Relaxed structures: Fm-3m ZrC(100) on Fd-3m HfW2(100)

5 cells of ZrC(100) on 2 of HfW2(100), with [031] along [001]; the film is strained by +1.6% and +1.6% in the plane and −0.5% along its normal. The learned potential PET-MAD placed the film on the substrate, for up to three pairs of terminations. DFT then relaxed up to 6 Å on each side of the interface, with the rest of the substrate held and the rest of the film rigid, and the same atoms of each slab alone.

The interface (25 C, 14 Hf, 28 W and 25 Zr atoms), relaxed in r2SCAN+rVV10:
92
Lattice="5.3444 5.3444 0 -5.3444 5.3444 0 0 0 38.4" pbc="T T F"
Hf 0.011 2.675 7.538
Hf 0.011 8.019 7.538
W -2.662 4.025 8.255
W 2.682 4.025 8.255
W -2.667 6.67 8.257
W 2.678 6.67 8.257
Hf -5.339 5.343 9.193
Hf 0.005 5.343 9.193
W -1.333 2.673 10.121
W 1.34 2.674 10.122
W -1.333 8.017 10.121
W 1.34 8.018 10.122
Hf -2.67 5.344 11.052
Hf 2.674 5.344 11.052
W 0.002 1.332 12.009
W 0.001 4.011 12.009
W 0.002 6.677 12.009
W 0.001 9.355 12.009
Hf -2.672 2.672 12.956
Hf 2.672 2.672 12.956
W -4.008 5.344 13.901
W -1.336 5.344 13.901
W 1.336 5.344 13.901
W 4.008 5.344 13.901
Hf -0.01 2.667 14.848
Hf 0.008 8.024 14.852
W -2.668 3.99 15.79
W 2.652 4.025 15.772
W -2.667 6.694 15.767
W 2.664 6.682 15.832
Hf 5.333 5.353 16.713
Hf 0.003 5.341 16.77
W 1.231 2.677 17.63
W -1.267 8.078 17.582
W -1.354 2.632 17.728
W 1.377 8.005 17.784
Hf -2.674 5.406 18.518
Hf 2.708 5.378 18.869
W 0.148 9.534 19.402
W -0.265 4.024 19.563
W -0.112 6.646 19.66
W 2.656 2.663 19.766
C -4.219 4.647 21.333
C -0.911 3.575 21.495
C 3.308 5.752 21.536
Zr 2.274 7.844 21.501
Zr 0.079 1.421 21.589
C 2.256 2.484 21.724
Zr -2.062 5.676 21.707
C 0.135 6.787 21.666
Zr 1.257 4.697 21.783
Zr -0.968 8.925 21.82
C 0.099 1.43 23.87
C -2.038 5.687 23.937
C 2.259 7.875 23.87
Zr 2.23 2.489 24.005
Zr -0.973 3.571 23.957
Zr -4.162 4.633 23.984
C 1.19 4.654 23.978
Zr 3.327 5.754 23.975
Zr 0.132 6.784 23.986
C -0.951 8.928 23.99
Zr 0.11 1.44 26.295
C 2.248 2.509 26.295
C -0.958 3.578 26.295
C -4.165 4.646 26.295
Zr 1.179 4.646 26.295
Zr -2.027 5.715 26.295
C 3.317 5.715 26.295
C 0.11 6.784 26.295
Zr 2.248 7.853 26.295
Zr -0.959 8.922 26.295
C 0.106 1.439 28.639
Zr 2.247 2.51 28.603
Zr -0.96 3.579 28.603
Zr -4.166 4.648 28.603
C 1.175 4.645 28.639
C -2.031 5.714 28.639
Zr 3.316 5.717 28.603
Zr 0.109 6.786 28.603
C 2.244 7.852 28.639
C -0.963 8.921 28.639
Zr 0.106 1.439 30.877
C 2.246 2.507 30.947
C -0.96 3.575 30.947
C -4.167 4.644 30.947
Zr 1.175 4.646 30.877
Zr -2.031 5.715 30.877
C 3.315 5.713 30.947
C 0.109 6.782 30.947
Zr 2.244 7.853 30.877
Zr -0.963 8.922 30.877

The strained slab of Fm-3m ZrC(100) alone (25 C and 25 Zr atoms), relaxed in r2SCAN+rVV10:
50
Lattice="5.3444 5.3444 0 -5.3444 5.3444 0 0 0 22.4" pbc="T T F"
Zr -0.009 1.49 6.611
C 2.129 2.559 6.578
C -1.078 3.628 6.578
C -4.284 4.697 6.578
Zr 1.06 4.697 6.611
Zr -2.146 5.766 6.611
C 3.198 5.766 6.578
C -0.009 6.835 6.578
Zr 2.129 7.903 6.611
Zr -1.077 8.972 6.611
C -0.009 1.49 8.848
C 1.06 4.697 8.848
C -2.147 5.766 8.848
C 2.129 7.903 8.848
C -1.078 8.972 8.848
Zr 2.129 2.559 8.87
Zr -1.077 3.628 8.87
Zr -4.284 4.697 8.87
Zr 3.198 5.766 8.87
Zr -0.009 6.835 8.87
Zr -0.009 1.49 11.201
C 2.129 2.559 11.201
C -1.078 3.628 11.201
C -4.284 4.697 11.201
Zr 1.06 4.697 11.201
Zr -2.146 5.766 11.201
C 3.198 5.766 11.201
C -0.009 6.835 11.201
Zr 2.129 7.904 11.201
Zr -1.078 8.973 11.201
C -0.013 1.489 13.545
Zr 2.128 2.561 13.509
Zr -1.079 3.63 13.509
Zr -4.285 4.699 13.509
C 1.056 4.696 13.545
C -2.15 5.765 13.545
Zr 3.197 5.768 13.509
Zr -0.01 6.836 13.509
C 2.125 7.903 13.545
C -1.082 8.971 13.545
Zr -0.013 1.49 15.783
Zr 1.056 4.697 15.783
Zr -2.151 5.765 15.783
Zr 2.125 7.903 15.783
Zr -1.082 8.972 15.783
C 2.127 2.557 15.853
C -1.079 3.626 15.853
C -4.286 4.695 15.853
C 3.196 5.764 15.853
C -0.011 6.833 15.853

The interface (25 C, 14 Hf, 28 W and 25 Zr atoms), relaxed in r2SCAN+rVV10:
92
Lattice="5.3444 5.3444 0 -5.3444 5.3444 0 0 0 38.4" pbc="T T F"
W -2.668 4.111 7.661
W 2.676 4.111 7.661
W -2.667 6.581 7.663
W 2.678 6.581 7.663
Hf -5.339 5.346 8.51
Hf 0.005 5.346 8.51
W -1.326 2.672 9.384
W 1.336 2.676 9.384
W -1.326 8.017 9.384
W 1.336 8.021 9.384
Hf -2.668 5.344 10.331
Hf 2.676 5.344 10.331
W 0.002 1.333 11.285
W 0.003 4.009 11.287
W 0.002 6.678 11.285
W 0.002 9.354 11.287
Hf -2.672 2.673 12.217
Hf 2.672 2.673 12.217
W -4.008 5.344 13.186
W -1.336 5.344 13.186
W 1.336 5.344 13.186
W 4.008 5.344 13.186
Hf 0 2.672 14.13
Hf 0 8.017 14.13
W -2.67 4.013 15.082
W 2.672 3.999 15.069
W -2.673 6.673 15.092
W 2.67 6.689 15.055
Hf -5.33 5.339 16.039
Hf -0.018 5.345 16.039
W 1.314 8.021 16.944
W -1.301 2.67 16.966
W 1.28 2.671 16.988
W -1.332 8.013 16.982
Hf 2.644 5.369 17.756
Hf -2.668 5.354 17.921
W 0.101 9.341 18.936
W 0.112 1.256 19.034
W -0.133 4.186 18.985
W -0.035 6.728 19.031
Hf 2.751 7.801 19.448
Hf 2.479 2.966 19.488
C 0.656 8.27 20.772
C -3.703 6.48 20.854
C -0.521 5.122 21.121
C -1.594 1.818 21.34
Zr -2.727 4.386 21.392
C 2.657 3.974 21.531
Zr 4.635 5.093 21.476
Zr 1.579 5.993 21.491
Zr 0.406 2.972 21.602
Zr -1.514 7.264 21.614
C -2.719 4.078 23.702
C 1.57 6.197 23.735
Zr -1.656 1.916 23.793
C 0.481 2.966 23.806
Zr 2.646 4.031 23.83
Zr -0.566 5.123 23.841
C 4.809 5.112 23.755
C -1.607 7.238 23.795
Zr 0.547 8.337 23.849
Zr -3.783 6.177 23.87
C -1.628 1.909 26.126
Zr 0.509 2.978 26.126
Zr -2.697 4.046 26.126
C 2.647 4.046 26.126
C -0.559 5.115 26.126
Zr 4.785 5.115 26.126
C -3.766 6.184 26.126
Zr 1.578 6.184 26.126
Zr -1.628 7.253 26.126
C 0.509 8.322 26.126
Zr -1.629 1.91 28.434
Zr 2.646 4.048 28.434
Zr -0.561 5.117 28.434
Zr -3.767 6.186 28.434
Zr 0.508 8.324 28.434
C 0.505 2.977 28.47
C -2.701 4.045 28.47
C 4.781 5.114 28.47
C 1.574 6.183 28.47
C -1.632 7.252 28.47
Zr 0.505 2.977 30.708
Zr -2.701 4.046 30.708
Zr 4.781 5.115 30.708
Zr 1.574 6.184 30.708
Zr -1.632 7.253 30.708
C -1.63 1.907 30.778
C 2.645 4.044 30.778
C -0.561 5.113 30.778
C -3.768 6.182 30.778
C 0.508 8.32 30.778
